Relaxed point defects in Mg3N2 (Ia-3)

Each is one defect in a periodic cell, named by the atoms that it adds and removes. Nearby atoms may have rearranged, and its site needn't be the most stable one. Unless it was free, the lattice is the bulk crystal's, which may come from another functional.

N in place of one Mg atom (Mg47N33, charge +3), loosely relaxed in r2SCAN:
80
Lattice="0 0 -9.9319 0 9.9319 0 9.9319 0 0" pbc="T T T"
N 2.46 4.603 -9.885
N 2.502 9.628 -9.916
N 4.942 2.464 -9.577
N 0.027 7.431 -9.631
Mg 0.858 3.66 -8.914
Mg 8.823 1.489 -8.796
Mg 6.485 3.791 -8.847
Mg 1.553 6.182 -8.807
Mg 6.091 6.486 -8.762
Mg 3.89 8.328 -8.808
Mg 8.438 8.739 -8.848
Mg 3.621 1.028 -8.74
Mg 6.184 1.048 -8.411
Mg 3.836 3.868 -8.387
Mg 8.78 6.068 -8.432
Mg 1.187 8.837 -8.428
N 4.816 9.724 -7.626
N 9.636 0.01 -7.468
N 7.436 2.462 -7.461
N 5.265 4.987 -7.46
N 0.323 4.942 -7.422
N 7.513 7.398 -7.436
N 2.483 7.49 -7.425
N 2.847 2.327 -6.911
Mg 1.081 1.121 -6.509
Mg 8.695 3.843 -6.506
Mg 3.801 6.116 -6.472
Mg 6.204 8.773 -6.518
Mg 5.945 3.406 -6.24
Mg 8.86 8.41 -6.152
Mg 3.621 8.877 -6.206
Mg 8.382 1.152 -6.095
Mg 6.464 6.104 -6.083
Mg 1.132 6.533 -6.132
Mg 1.428 3.879 -5.967
N 3.372 1.809 -5.761
N 0.003 2.476 -5.3
N 4.966 7.465 -5.274
N 2.705 0.708 -5.19
N 4.417 2.33 -5.093
N 7.372 4.583 -4.97
N 2.471 5.308 -4.956
N 7.479 9.598 -4.973
N 0.02 7.458 -4.661
Mg 8.412 6.126 -3.889
Mg 6.616 1.035 -3.771
Mg 8.806 3.437 -3.838
Mg 3.356 3.878 -3.806
Mg 3.864 6.512 -3.809
Mg 6.082 8.379 -3.816
Mg 1.472 8.676 -3.795
Mg 1.047 1.602 -3.748
Mg 1.157 6.059 -3.457
Mg 8.774 8.803 -3.466
Mg 3.815 1.11 -3.375
Mg 6.256 4.019 -3.328
N 0.374 0.018 -2.548
N 5.285 0.015 -2.507
N 2.499 2.478 -2.499
N 7.411 2.473 -2.52
N 4.645 4.918 -2.499
N 9.612 4.932 -2.529
N 2.488 7.449 -2.482
N 7.46 7.43 -2.502
Mg 1.169 3.852 -1.571
Mg 8.786 1.075 -1.525
Mg 6.135 6.083 -1.494
Mg 3.82 8.812 -1.502
Mg 8.84 6.465 -1.182
Mg 1.562 1.172 -1.065
Mg 6.069 1.5 -1.13
Mg 3.861 3.415 -1.13
Mg 8.411 3.791 -1.13
Mg 3.452 6.104 -1.108
Mg 1.123 8.423 -1.144
Mg 6.499 8.745 -1.107
N 9.925 2.473 -0.357
N 4.969 7.399 -0.363
N 7.488 0.297 -0.041
N 7.464 5.253 -0.015

N in place of one Mg atom (Mg47N33, charge -1, atomic moments summing to 1.3 μB), loosely relaxed in r2SCAN:
80
Lattice="0 0 -9.9319 0 9.9319 0 9.9319 0 0" pbc="T T T"
N 4.953 2.476 -9.619
N 9.904 7.436 -9.65
Mg 6.446 3.791 -8.887
Mg 8.848 1.502 -8.769
Mg 1.044 3.477 -8.807
Mg 1.489 6.139 -8.842
Mg 6.051 6.487 -8.781
Mg 3.854 8.378 -8.815
Mg 8.421 8.753 -8.836
Mg 3.463 1.134 -8.631
Mg 6.131 1.065 -8.43
Mg 3.735 3.828 -8.408
Mg 8.744 6.063 -8.438
Mg 1.171 8.828 -8.426
N 2.334 2.526 -7.583
N 4.762 9.746 -7.615
N 7.464 2.481 -7.497
N 0.269 4.984 -7.467
N 5.251 4.978 -7.489
N 2.464 7.447 -7.478
N 7.461 7.415 -7.463
N 9.637 9.921 -7.458
Mg 1.298 1.121 -6.477
Mg 8.774 3.844 -6.491
Mg 3.78 6.121 -6.499
Mg 6.157 8.799 -6.512
Mg 6.078 3.449 -6.278
Mg 8.458 1.144 -6.088
Mg 1.54 3.779 -6.127
Mg 6.458 6.122 -6.095
Mg 1.094 6.481 -6.15
Mg 8.851 8.394 -6.145
Mg 3.507 8.95 -6.132
N 9.925 2.483 -5.268
N 4.971 7.442 -5.284
N 7.405 4.621 -4.987
N 2.432 5.319 -4.973
N 7.518 9.551 -4.965
N 2.363 0.203 -4.922
N 5.365 1.914 -4.931
N 4.64 2.964 -4.799
N 9.898 7.397 -4.656
Mg 8.389 6.105 -3.886
Mg 1.48 8.702 -3.865
Mg 1.07 1.442 -3.808
Mg 8.809 3.429 -3.816
Mg 3.829 6.519 -3.822
Mg 6.074 8.366 -3.827
Mg 3.771 1.01 -3.673
Mg 6.694 0.998 -3.736
Mg 3.24 3.926 -3.744
Mg 6.122 3.926 -3.455
Mg 1.12 6.07 -3.467
Mg 8.774 8.761 -3.45
N 2.469 2.462 -2.508
N 7.404 2.483 -2.489
N 9.585 4.946 -2.506
N 4.621 4.965 -2.481
N 2.45 7.43 -2.48
N 7.421 7.41 -2.5
N 0.268 9.901 -2.46
N 5.27 9.917 -2.521
Mg 8.76 1.086 -1.494
Mg 1.128 3.846 -1.528
Mg 6.1 6.067 -1.514
Mg 3.773 8.844 -1.531
Mg 6.023 1.493 -1.159
Mg 8.802 6.462 -1.187
Mg 1.085 8.417 -1.164
Mg 1.53 1.168 -1.08
Mg 3.83 3.43 -1.145
Mg 8.394 3.786 -1.122
Mg 3.427 6.131 -1.12
Mg 6.461 8.744 -1.113
N 9.893 2.487 -0.354
N 4.954 7.425 -0.362
N 7.452 0.29 -0.028
N 2.439 4.673 -0.044
N 7.425 5.263 -0.03
N 2.469 9.609 -0.006

N in place of one Mg atom (Mg47N33, charge -3), loosely relaxed in r2SCAN:
80
Lattice="0 0 -9.9319 0 9.9319 0 9.9319 0 0" pbc="T T T"
N 7.435 5.303 -9.893
N 2.466 9.634 -9.876
N 4.977 2.514 -9.624
N 9.909 7.477 -9.587
Mg 3.767 8.276 -8.87
Mg 1.04 3.523 -8.767
Mg 1.471 6.173 -8.807
Mg 8.388 8.78 -8.778
Mg 8.881 1.519 -8.739
Mg 6.432 3.852 -8.712
Mg 6.035 6.581 -8.728
Mg 3.54 1.147 -8.57
Mg 6.232 1.069 -8.549
Mg 3.714 3.905 -8.453
Mg 8.738 6.087 -8.375
Mg 1.15 8.873 -8.372
N 5.163 9.423 -8.099
N 2.359 2.588 -7.547
N 5.166 5.045 -7.509
N 9.637 0.022 -7.406
N 7.418 2.431 -7.442
N 0.254 5.003 -7.419
N 7.507 7.398 -7.372
N 2.443 7.508 -7.423
N 4.701 0.501 -6.934
Mg 3.773 6.168 -6.474
Mg 6.166 8.815 -6.476
Mg 1.33 1.16 -6.424
Mg 8.626 3.873 -6.413
Mg 5.395 2.442 -6.342
Mg 1.48 3.818 -6.092
Mg 6.434 5.982 -6.057
Mg 1.08 6.511 -6.1
Mg 8.843 8.425 -6.08
Mg 8.476 1.18 -6.042
Mg 3.507 9.017 -6.013
N 4.96 7.482 -5.252
N 9.925 2.519 -5.226
N 2.461 5.304 -4.955
N 7.554 4.767 -4.873
N 7.487 9.645 -4.921
N 2.317 0.239 -4.845
N 9.927 7.462 -4.596
N 5 2.526 -4.423
Mg 3.469 3.791 -3.876
Mg 6.487 1.212 -3.826
Mg 1.07 1.486 -3.75
Mg 8.846 3.525 -3.761
Mg 8.432 6.205 -3.809
Mg 3.848 6.509 -3.797
Mg 6.074 8.442 -3.782
Mg 1.467 8.741 -3.794
Mg 3.783 1.1 -3.655
Mg 6.161 3.926 -3.579
Mg 1.165 6.073 -3.422
Mg 8.75 8.867 -3.392
N 5.267 0.011 -2.486
N 2.447 2.508 -2.469
N 7.487 2.526 -2.461
N 4.652 5 -2.503
N 0.288 0.003 -2.4
N 9.631 5.015 -2.414
N 2.453 7.46 -2.446
N 7.448 7.483 -2.435
Mg 8.785 1.157 -1.494
Mg 1.16 3.879 -1.502
Mg 6.122 6.069 -1.505
Mg 3.783 8.877 -1.527
Mg 6.063 1.563 -1.21
Mg 3.866 3.455 -1.198
Mg 8.397 3.825 -1.063
Mg 3.446 6.138 -1.141
Mg 8.812 6.509 -1.123
Mg 1.084 8.454 -1.112
Mg 6.446 8.793 -1.068
Mg 1.548 1.206 -1.034
N 4.942 7.408 -0.394
N 9.922 2.529 -0.295
N 7.54 0.327 -0.065
N 2.442 4.725 -0.025

N in place of one Mg atom (Mg47N33, charge +2, atomic moments summing to 0.7 μB), loosely relaxed in r2SCAN:
80
Lattice="0 0 -9.9319 0 9.9319 0 9.9319 0 0" pbc="T T T"
N 4.969 2.477 -9.605
N 0.003 7.464 -9.649
Mg 8.841 1.514 -8.77
Mg 1.04 3.52 -8.809
Mg 6.462 3.794 -8.847
Mg 1.501 6.165 -8.839
Mg 6.064 6.474 -8.761
Mg 3.841 8.37 -8.825
Mg 8.438 8.757 -8.838
Mg 3.49 1.159 -8.672
Mg 6.167 1.08 -8.434
Mg 3.751 3.855 -8.419
Mg 8.757 6.074 -8.44
Mg 1.179 8.847 -8.431
N 2.356 2.541 -7.58
N 4.786 9.764 -7.594
N 0.274 4.996 -7.452
N 9.658 0.008 -7.44
N 7.431 2.455 -7.441
N 5.245 4.946 -7.447
N 7.477 7.414 -7.446
N 2.482 7.484 -7.44
Mg 1.188 1.221 -6.597
Mg 8.732 3.852 -6.507
Mg 3.783 6.079 -6.494
Mg 6.214 8.78 -6.5
Mg 5.972 3.371 -6.226
Mg 1.107 6.494 -6.152
Mg 8.863 8.412 -6.153
Mg 3.597 8.804 -6.199
Mg 8.445 1.151 -6.073
Mg 1.511 3.827 -6.134
Mg 6.453 6.09 -6.088
N 3.761 1.325 -5.553
N 0.041 2.473 -5.275
N 4.968 7.459 -5.292
N 2.802 0.553 -4.984
N 7.382 4.589 -4.967
N 2.479 5.271 -4.98
N 7.469 9.608 -4.966
N 4.556 2.128 -4.903
N 0.03 7.466 -4.665
Mg 8.42 6.136 -3.891
Mg 6.574 1.055 -3.785
Mg 8.827 3.441 -3.832
Mg 3.329 3.851 -3.802
Mg 3.865 6.491 -3.837
Mg 6.078 8.38 -3.814
Mg 1.498 8.711 -3.821
Mg 1.054 1.615 -3.72
Mg 1.163 6.061 -3.478
Mg 8.777 8.815 -3.472
Mg 6.263 4.017 -3.33
Mg 3.786 1.122 -3.159
N 0.366 0.021 -2.544
N 5.301 0.002 -2.475
N 2.475 2.513 -2.451
N 7.41 2.477 -2.524
N 4.653 4.937 -2.525
N 9.606 4.957 -2.528
N 7.455 7.439 -2.506
N 2.504 7.47 -2.522
Mg 8.787 1.096 -1.518
Mg 1.147 3.899 -1.508
Mg 6.127 6.099 -1.491
Mg 3.824 8.803 -1.497
Mg 8.832 6.479 -1.187
Mg 1.126 8.436 -1.163
Mg 6.086 1.519 -1.129
Mg 3.863 3.472 -1.12
Mg 8.417 3.802 -1.109
Mg 3.436 6.139 -1.132
Mg 6.508 8.757 -1.099
Mg 1.529 1.199 -1.016
N 9.905 2.499 -0.348
N 4.967 7.426 -0.343
N 7.486 0.309 -0.024
N 2.463 4.7 -0.031
N 7.437 5.269 -0.021
N 2.503 9.625 -0.004

N in place of one Mg atom (Mg47N33, charge -2, atomic moments summing to 0.7 μB), loosely relaxed in r2SCAN:
80
Lattice="0 0 -9.9319 0 9.9319 0 9.9319 0 0" pbc="T T T"
N 4.948 2.487 -9.615
N 9.902 7.44 -9.641
Mg 6.447 3.805 -8.852
Mg 8.843 1.507 -8.774
Mg 1.033 3.485 -8.802
Mg 1.486 6.145 -8.833
Mg 6.046 6.498 -8.772
Mg 3.841 8.373 -8.829
Mg 8.41 8.762 -8.833
Mg 3.468 1.129 -8.631
Mg 6.131 1.086 -8.418
Mg 3.732 3.827 -8.403
Mg 8.741 6.065 -8.429
Mg 1.164 8.834 -8.423
N 2.325 2.514 -7.584
N 4.768 9.726 -7.643
N 7.49 2.51 -7.528
N 0.274 4.993 -7.458
N 5.239 4.975 -7.477
N 7.464 7.416 -7.454
N 2.46 7.454 -7.471
N 9.625 9.924 -7.461
Mg 1.269 1.119 -6.469
Mg 8.761 3.854 -6.49
Mg 3.777 6.121 -6.486
Mg 6.16 8.809 -6.497
Mg 6.03 3.376 -6.203
Mg 8.415 1.157 -6.091
Mg 1.538 3.773 -6.121
Mg 6.459 6.097 -6.088
Mg 1.1 6.477 -6.144
Mg 8.859 8.4 -6.137
Mg 3.52 8.972 -6.131
N 9.922 2.483 -5.267
N 4.97 7.442 -5.279
N 5.39 1.724 -5.18
N 7.438 4.633 -4.98
N 2.437 5.301 -4.97
N 7.538 9.528 -4.959
N 2.348 0.208 -4.936
N 9.914 7.394 -4.652
N 4.754 2.848 -4.619
Mg 8.397 6.111 -3.882
Mg 1.487 8.709 -3.865
Mg 6.649 1.026 -3.795
Mg 3.863 1.086 -3.826
Mg 1.094 1.45 -3.794
Mg 8.81 3.433 -3.812
Mg 3.293 3.86 -3.776
Mg 3.833 6.5 -3.815
Mg 6.071 8.386 -3.821
Mg 6.103 3.928 -3.471
Mg 1.131 6.057 -3.458
Mg 8.776 8.765 -3.447
N 2.418 2.485 -2.476
N 7.407 2.482 -2.497
N 4.615 4.983 -2.469
N 9.583 4.956 -2.491
N 2.448 7.437 -2.479
N 7.426 7.418 -2.491
N 0.267 9.899 -2.453
N 5.277 9.929 -2.515
Mg 3.766 8.879 -1.556
Mg 8.753 1.095 -1.501
Mg 1.122 3.852 -1.523
Mg 6.101 6.071 -1.512
Mg 6.012 1.505 -1.174
Mg 3.816 3.428 -1.159
Mg 8.798 6.468 -1.18
Mg 1.084 8.425 -1.16
Mg 1.52 1.179 -1.077
Mg 8.38 3.786 -1.115
Mg 3.424 6.139 -1.12
Mg 6.451 8.756 -1.112
N 4.948 7.427 -0.363
N 9.884 2.495 -0.345
N 7.448 0.297 -0.028
N 2.437 4.685 -0.03
N 7.424 5.275 -0.019
N 2.463 9.616 -0.002

Mg in place of one N atom (Mg49N31, charge +1), loosely relaxed in r2SCAN:
80
Lattice="0 0 -9.9319 0 9.9319 0 9.9319 0 0" pbc="T T T"
N 7.429 0.35 -9.91
N 2.493 4.641 -9.918
N 7.48 5.289 -9.918
N 2.393 9.67 -9.9
N 4.976 2.516 -9.6
N 0.026 7.424 -9.582
Mg 0.957 0.957 -8.973
Mg 3.544 1.17 -8.865
Mg 8.558 1.691 -8.796
Mg 1.065 3.543 -8.763
Mg 6.472 3.863 -8.799
Mg 1.571 6.086 -8.793
Mg 8.415 8.797 -8.837
Mg 6.102 6.534 -8.745
Mg 3.857 8.407 -8.726
Mg 6.091 1.14 -8.365
Mg 3.849 3.938 -8.359
Mg 8.78 6.087 -8.386
Mg 1.14 8.555 -8.244
N 9.67 0.029 -7.538
N 4.649 0.012 -7.444
N 7.397 2.527 -7.402
N 0.336 4.973 -7.413
N 5.35 5.05 -7.446
N 2.532 7.393 -7.406
N 7.481 7.497 -7.442
Mg 8.772 3.887 -6.452
Mg 6.147 8.847 -6.463
Mg 1.171 1.064 -6.391
Mg 3.827 6.032 -6.426
Mg 8.408 1.205 -6.077
Mg 3.944 1.571 -6.087
Mg 6.032 3.504 -6.108
Mg 6.517 6.171 -6.053
Mg 1.136 6.47 -6.068
Mg 8.814 8.418 -6.11
Mg 1.574 3.845 -5.991
Mg 3.482 8.768 -6.045
N 0.017 2.488 -5.288
N 4.993 7.475 -5.249
N 2.519 0.331 -4.96
N 7.484 9.648 -4.966
N 7.476 4.682 -4.943
N 2.488 5.347 -4.883
N 5.051 2.484 -4.584
N 0.017 7.477 -4.641
Mg 3.509 3.824 -3.9
Mg 6.537 1.187 -3.833
Mg 1.141 1.565 -3.844
Mg 8.851 3.467 -3.789
Mg 8.439 6.153 -3.834
Mg 3.883 6.513 -3.76
Mg 6.1 8.436 -3.778
Mg 1.549 8.776 -3.843
Mg 3.865 1.132 -3.461
Mg 8.793 8.844 -3.452
Mg 6.173 3.877 -3.418
Mg 1.19 6.099 -3.397
N 0.352 0.02 -2.506
N 5.294 0.014 -2.454
N 2.529 2.53 -2.539
N 7.5 2.489 -2.455
N 4.685 4.989 -2.456
N 9.651 4.965 -2.45
N 2.495 7.476 -2.434
N 7.487 7.484 -2.446
Mg 8.801 1.097 -1.521
Mg 1.207 3.854 -1.526
Mg 6.154 6.098 -1.494
Mg 3.825 8.812 -1.512
Mg 1.692 1.136 -1.378
Mg 6.091 1.546 -1.155
Mg 3.891 3.477 -1.163
Mg 8.423 3.82 -1.12
Mg 3.472 6.142 -1.082
Mg 8.848 6.479 -1.14
Mg 1.099 8.41 -1.135
Mg 6.484 8.792 -1.086
N 0.035 2.393 -0.264
N 4.968 7.484 -0.282

Mg in place of one N atom (Mg49N31, charge +3), loosely relaxed in r2SCAN:
80
Lattice="0 0 -9.9319 0 9.9319 0 9.9319 0 0" pbc="T T T"
N 7.446 0.353 -9.891
N 2.462 4.673 -9.888
N 7.44 5.292 -9.902
N 4.849 2.409 -9.665
N 0.01 7.488 -9.584
Mg 0.966 3.577 -8.783
Mg 6.52 3.834 -8.76
Mg 1.508 6.181 -8.789
Mg 3.868 8.439 -8.751
Mg 8.406 8.789 -8.791
Mg 8.798 1.531 -8.715
Mg 6.06 6.497 -8.737
Mg 3.283 1.165 -8.505
Mg 3.818 3.963 -8.457
Mg 6.086 1.096 -8.384
Mg 8.749 6.107 -8.383
Mg 1.14 8.838 -8.369
N 4.619 0.017 -7.385
N 9.592 0.016 -7.404
N 7.403 2.489 -7.416
N 0.299 4.975 -7.399
N 5.261 4.966 -7.436
N 2.474 7.477 -7.431
N 7.421 7.476 -7.42
Mg 8.716 3.88 -6.45
Mg 3.784 6.071 -6.455
Mg 6.109 8.829 -6.429
Mg 1.062 1.004 -6.305
Mg 6.046 3.48 -6.095
Mg 1.087 6.523 -6.104
Mg 8.792 8.425 -6.092
Mg 8.345 1.184 -6.03
Mg 3.981 1.438 -6.013
Mg 6.468 6.152 -6.037
Mg 3.425 8.738 -6.036
Mg 1.406 3.862 -5.939
N 0.005 2.476 -5.217
N 4.94 7.46 -5.231
N 2.475 0.315 -4.934
N 7.44 4.674 -4.939
N 2.472 5.267 -4.929
N 7.401 9.647 -4.905
N 4.97 2.486 -4.604
N 9.917 7.473 -4.622
Mg 6.486 1.212 -3.8
Mg 8.826 3.485 -3.768
Mg 3.479 3.791 -3.838
Mg 8.402 6.161 -3.829
Mg 3.846 6.453 -3.785
Mg 6.081 8.408 -3.771
Mg 1.482 8.757 -3.823
Mg 1.1 1.507 -3.694
Mg 3.793 1.078 -3.541
Mg 6.149 3.905 -3.428
Mg 1.144 6.073 -3.43
Mg 8.745 8.843 -3.414
N 7.477 2.522 -2.463
N 4.649 4.993 -2.461
N 9.631 4.973 -2.451
N 2.446 7.418 -2.46
N 0.289 0.007 -2.425
N 7.424 7.494 -2.429
N 5.157 0.108 -2.316
N 2.594 2.364 -2.308
Mg 3.829 8.596 -1.605
Mg 8.748 1.113 -1.504
Mg 1.177 3.862 -1.488
Mg 6.127 6.101 -1.482
Mg 3.895 3.626 -1.15
Mg 1.092 8.418 -1.155
Mg 6.29 1.657 -1.088
Mg 8.436 3.846 -1.084
Mg 3.41 6.137 -1.07
Mg 8.826 6.515 -1.134
Mg 3.849 1.096 -1.016
Mg 1.313 1.168 -0.987
Mg 6.462 8.809 -1.033
N 9.887 2.517 -0.269
N 4.938 7.442 -0.286
N 2.562 9.748 -0.006

Mg in place of one N atom (Mg49N31, charge +5), loosely relaxed in r2SCAN:
80
Lattice="0 0 -9.9319 0 9.9319 0 9.9319 0 0" pbc="T T T"
N 7.445 0.356 -9.884
N 2.429 4.666 -9.892
N 7.454 5.293 -9.893
N 2.553 9.742 -9.921
N 4.783 2.399 -9.628
N 0.015 7.483 -9.583
Mg 0.813 3.724 -8.881
Mg 1.524 6.218 -8.79
Mg 3.866 8.381 -8.755
Mg 8.412 8.782 -8.808
Mg 8.809 1.529 -8.718
Mg 6.569 3.841 -8.74
Mg 6.082 6.508 -8.745
Mg 3.424 1.07 -8.579
Mg 3.906 4.11 -8.597
Mg 6.134 1.08 -8.376
Mg 8.755 6.128 -8.377
Mg 1.143 8.844 -8.382
N 9.598 0.018 -7.414
N 7.404 2.483 -7.417
N 0.305 4.976 -7.369
N 5.272 4.97 -7.431
N 2.479 7.474 -7.435
N 7.428 7.477 -7.42
N 4.636 9.927 -7.393
Mg 8.68 3.878 -6.463
Mg 3.789 6.061 -6.443
Mg 6.122 8.8 -6.424
Mg 0.976 0.876 -6.175
Mg 6.043 3.489 -6.091
Mg 1.101 6.572 -6.103
Mg 8.784 8.419 -6.087
Mg 8.303 1.187 -6.037
Mg 6.475 6.152 -6.024
Mg 3.418 8.693 -6.037
Mg 4.167 1.288 -5.933
Mg 1.266 3.954 -5.798
N 0.004 2.449 -5.217
N 4.944 7.456 -5.235
N 2.517 0.333 -4.961
N 7.44 4.668 -4.942
N 2.476 5.279 -4.929
N 7.391 9.649 -4.91
N 4.981 2.494 -4.599
N 9.925 7.494 -4.623
Mg 3.489 3.804 -3.864
Mg 6.495 1.205 -3.772
Mg 8.804 3.483 -3.77
Mg 8.402 6.162 -3.832
Mg 3.854 6.462 -3.781
Mg 6.083 8.404 -3.773
Mg 1.491 8.765 -3.809
Mg 1.102 1.533 -3.652
Mg 3.787 1.104 -3.521
Mg 6.153 3.914 -3.421
Mg 1.142 6.095 -3.424
Mg 8.747 8.845 -3.41
N 7.468 2.524 -2.453
N 4.641 4.988 -2.464
N 9.631 4.97 -2.469
N 2.451 7.428 -2.462
N 0.297 0.015 -2.426
N 7.422 7.497 -2.431
N 5.152 0.127 -2.304
N 2.583 2.363 -2.312
Mg 3.846 8.59 -1.608
Mg 8.73 1.101 -1.507
Mg 1.17 3.847 -1.541
Mg 6.127 6.097 -1.486
Mg 3.874 3.611 -1.191
Mg 1.08 8.408 -1.165
Mg 3.808 1.094 -1.052
Mg 6.276 1.652 -1.076
Mg 8.419 3.853 -1.102
Mg 3.406 6.136 -1.093
Mg 8.822 6.516 -1.138
Mg 1.294 1.158 -0.961
Mg 6.465 8.806 -1.032
N 9.873 2.517 -0.279
N 4.935 7.424 -0.289

Mg in place of one N atom (Mg49N31, charge -1), loosely relaxed in r2SCAN:
80
Lattice="0 0 -9.9319 0 9.9319 0 9.9319 0 0" pbc="T T T"
N 4.942 2.485 -9.657
N 9.89 7.494 -9.592
Mg 8.791 1.659 -8.875
Mg 3.431 1.188 -8.793
Mg 1.054 3.451 -8.812
Mg 6.441 3.81 -8.85
Mg 1.484 6.17 -8.793
Mg 6.032 6.458 -8.769
Mg 8.314 8.81 -8.793
Mg 3.834 8.445 -8.726
Mg 1.121 8.98 -8.48
Mg 6.152 1.09 -8.428
Mg 3.786 3.907 -8.446
Mg 8.735 6.087 -8.406
N 7.358 2.524 -7.481
N 0.285 4.97 -7.458
N 5.235 4.982 -7.46
N 7.366 7.377 -7.466
N 4.665 0.005 -7.429
N 2.59 2.616 -7.413
N 2.445 7.506 -7.32
Mg 1.021 1.413 -6.919
Mg 8.745 3.803 -6.547
Mg 3.771 6.049 -6.45
Mg 6.192 8.858 -6.541
Mg 8.377 1.088 -6.181
Mg 6.017 3.434 -6.164
Mg 3.795 1.489 -6.117
Mg 1.533 3.812 -6.068
Mg 6.437 6.087 -6.088
Mg 1.053 6.352 -6.128
Mg 8.639 8.219 -6.103
Mg 3.671 8.749 -6.008
Mg 1.156 8.935 -5.942
N 9.922 2.466 -5.315
N 5.005 7.395 -5.242
N 7.443 4.653 -4.984
N 2.468 5.27 -4.935
N 7.447 9.579 -4.946
N 2.554 0.124 -4.844
N 4.943 2.462 -4.656
N 0.113 7.515 -4.647
Mg 6.481 1.156 -3.882
Mg 1.109 1.454 -3.894
Mg 3.447 3.781 -3.867
Mg 8.824 3.442 -3.843
Mg 8.408 6.116 -3.846
Mg 3.872 6.46 -3.757
Mg 6.093 8.404 -3.802
Mg 6.128 3.855 -3.474
Mg 1.682 8.777 -3.523
Mg 8.812 8.841 -3.451
Mg 3.823 1.099 -3.401
Mg 1.184 6.085 -3.425
N 2.472 2.481 -2.526
N 7.428 2.494 -2.537
N 4.662 4.958 -2.481
N 9.61 5.006 -2.527
N 7.466 7.446 -2.5
N 0.329 9.917 -2.45
N 5.297 9.912 -2.491
N 2.499 7.382 -2.369
Mg 8.759 1.13 -1.571
Mg 1.147 3.878 -1.575
Mg 6.14 6.073 -1.52
Mg 3.832 8.821 -1.479
Mg 6.067 1.524 -1.194
Mg 3.833 3.446 -1.185
Mg 8.397 3.831 -1.181
Mg 8.825 6.499 -1.167
Mg 1.495 1.192 -1.124
Mg 3.477 6.117 -1.062
Mg 1.097 8.414 -1.083
Mg 6.498 8.778 -1.136
N 9.896 2.564 -0.481
N 4.969 7.46 -0.288
N 7.439 0.337 -0.076
N 2.453 4.684 -0.012
N 7.44 5.279 -0.02
N 2.513 9.631 -0.034

Mg in place of one N atom (Mg49N31, charge -3), relaxed in r2SCAN:
80
Lattice="0 0 -9.9319 0 9.9319 0 9.9319 0 0" pbc="T T T"
N 5.19 2.547 -9.733
N 9.911 7.524 -9.616
Mg 3.864 1.011 -9.192
Mg 0.745 3.862 -8.919
Mg 6.532 3.828 -8.824
Mg 1.53 6.303 -8.809
Mg 6.079 6.483 -8.777
Mg 3.884 8.349 -8.772
Mg 8.43 8.811 -8.789
Mg 9.003 1.609 -8.68
Mg 3.76 3.83 -8.453
Mg 6.302 1.125 -8.404
Mg 8.735 6.183 -8.405
Mg 1.256 9.005 -8.322
Mg 1.883 1.878 -8.05
N 5.297 4.992 -7.49
N 4.835 9.861 -7.546
N 7.462 2.512 -7.418
N 0.202 5.187 -7.383
N 7.41 7.435 -7.441
N 2.515 7.46 -7.419
N 9.479 9.837 -7.339
Mg 8.786 3.841 -6.484
Mg 3.761 6.004 -6.507
Mg 6.156 8.793 -6.481
Mg 3.837 1.478 -6.174
Mg 6.003 3.425 -6.172
Mg 1.015 0.737 -6.068
Mg 8.354 1.16 -6.052
Mg 1.481 3.758 -6.098
Mg 6.46 6.11 -6.09
Mg 1.109 6.532 -6.105
Mg 8.762 8.356 -6.096
Mg 3.45 8.784 -6.091
N 4.971 7.426 -5.269
N 9.865 2.384 -5.103
N 7.429 4.662 -4.964
N 2.446 5.299 -4.942
N 7.426 9.593 -4.924
N 2.55 0.199 -4.743
N 4.995 2.441 -4.63
N 9.925 7.479 -4.615
Mg 6.486 1.154 -3.856
Mg 3.429 3.76 -3.929
Mg 8.408 6.143 -3.864
Mg 8.799 3.451 -3.78
Mg 3.845 6.457 -3.821
Mg 6.071 8.404 -3.789
Mg 1.531 8.731 -3.746
Mg 1.125 1.527 -3.629
Mg 6.114 3.84 -3.473
Mg 3.829 1.107 -3.398
Mg 1.159 6.075 -3.45
Mg 8.77 8.842 -3.417
N 2.512 2.517 -2.473
N 7.442 2.488 -2.527
N 4.665 4.968 -2.507
N 9.597 5.008 -2.51
N 2.493 7.403 -2.496
N 7.45 7.447 -2.485
N 5.319 9.92 -2.453
N 0.321 9.908 -2.405
Mg 1.161 3.88 -1.58
Mg 3.839 8.757 -1.577
Mg 8.816 1.143 -1.504
Mg 6.145 6.068 -1.528
Mg 6.187 1.527 -1.201
Mg 8.358 3.835 -1.173
Mg 8.845 6.514 -1.166
Mg 3.843 3.446 -1.148
Mg 3.454 6.15 -1.137
Mg 1.147 8.426 -1.12
Mg 6.517 8.766 -1.089
Mg 1.613 1.253 -0.926
N 9.838 2.595 -0.452
N 5.012 7.42 -0.339
N 2.388 4.829 -0.068
N 2.599 9.475 -0.097
N 7.527 0.317 -0.022
N 7.48 5.316 -0.011
